Relaxed structures: R-3m NaYS2(10-14) on F-43m SiGe(110)

2 cells of NaYS2(10-14) on 3 of SiGe(110), with [1-210] along [1-10]; the film is strained by +3.8% and −1.2% in the plane and −0.5% along its normal. The learned potential PET-MAD placed the film on the substrate, for up to three pairs of terminations. DFT then relaxed up to 6 Å on each side of the interface, with the rest of the substrate held and the rest of the film rigid, and the same atoms of each slab alone.

The strained slab of R-3m NaYS2(10-14) alone (14 Na, 28 S and 14 Y atoms), relaxed in r2SCAN+rVV10:
56
Lattice="3.9106 0 0 0 16.5915 0 0 0 30.24" pbc="T T F"
S 1.941 3.006 6.626
S 1.942 11.297 6.624
Na 3.893 0.824 6.723
Na 3.908 9.119 6.721
S 1.938 6.766 6.781
S 1.94 15.062 6.78
Y 3.893 4.814 6.891
Y 3.895 13.109 6.892
Na 1.937 2.772 9.498
S 3.893 5.007 9.526
Y 1.938 6.96 9.504
Na 1.942 11.065 9.499
S 3.894 13.302 9.527
Y 1.937 15.256 9.504
S 3.893 0.575 9.58
S 3.893 8.87 9.58
Y 3.893 0.664 12.32
Na 3.893 4.812 12.322
S 1.938 7.034 12.269
Y 3.893 8.96 12.32
Na 3.893 13.108 12.322
S 1.938 15.33 12.269
S 1.937 2.593 12.375
S 1.937 10.889 12.375
S 3.893 0.774 15.067
Y 1.938 2.7 15.119
Na 1.938 6.848 15.12
S 3.893 9.07 15.067
Y 1.938 10.995 15.119
Na 1.938 15.143 15.12
S 3.892 4.628 15.174
S 3.892 12.924 15.174
Na 3.893 0.587 17.919
S 1.938 2.81 17.866
Y 3.893 4.735 17.917
Na 3.893 8.883 17.919
S 1.938 11.105 17.866
Y 3.893 13.031 17.917
S 1.937 6.664 17.972
S 1.937 14.96 17.972
S 3.892 0.392 20.715
Na 1.937 2.627 20.743
S 3.894 4.824 20.66
Y 1.938 6.734 20.735
S 3.892 8.688 20.715
Na 1.937 10.923 20.743
S 3.894 13.12 20.66
Y 1.938 15.029 20.735
Y 3.893 0.588 23.35
Y 3.893 8.884 23.35
Na 3.897 4.583 23.519
S 1.94 6.927 23.46
Na 3.897 12.879 23.519
S 1.94 15.223 23.46
S 1.94 2.393 23.616
S 1.94 10.689 23.616
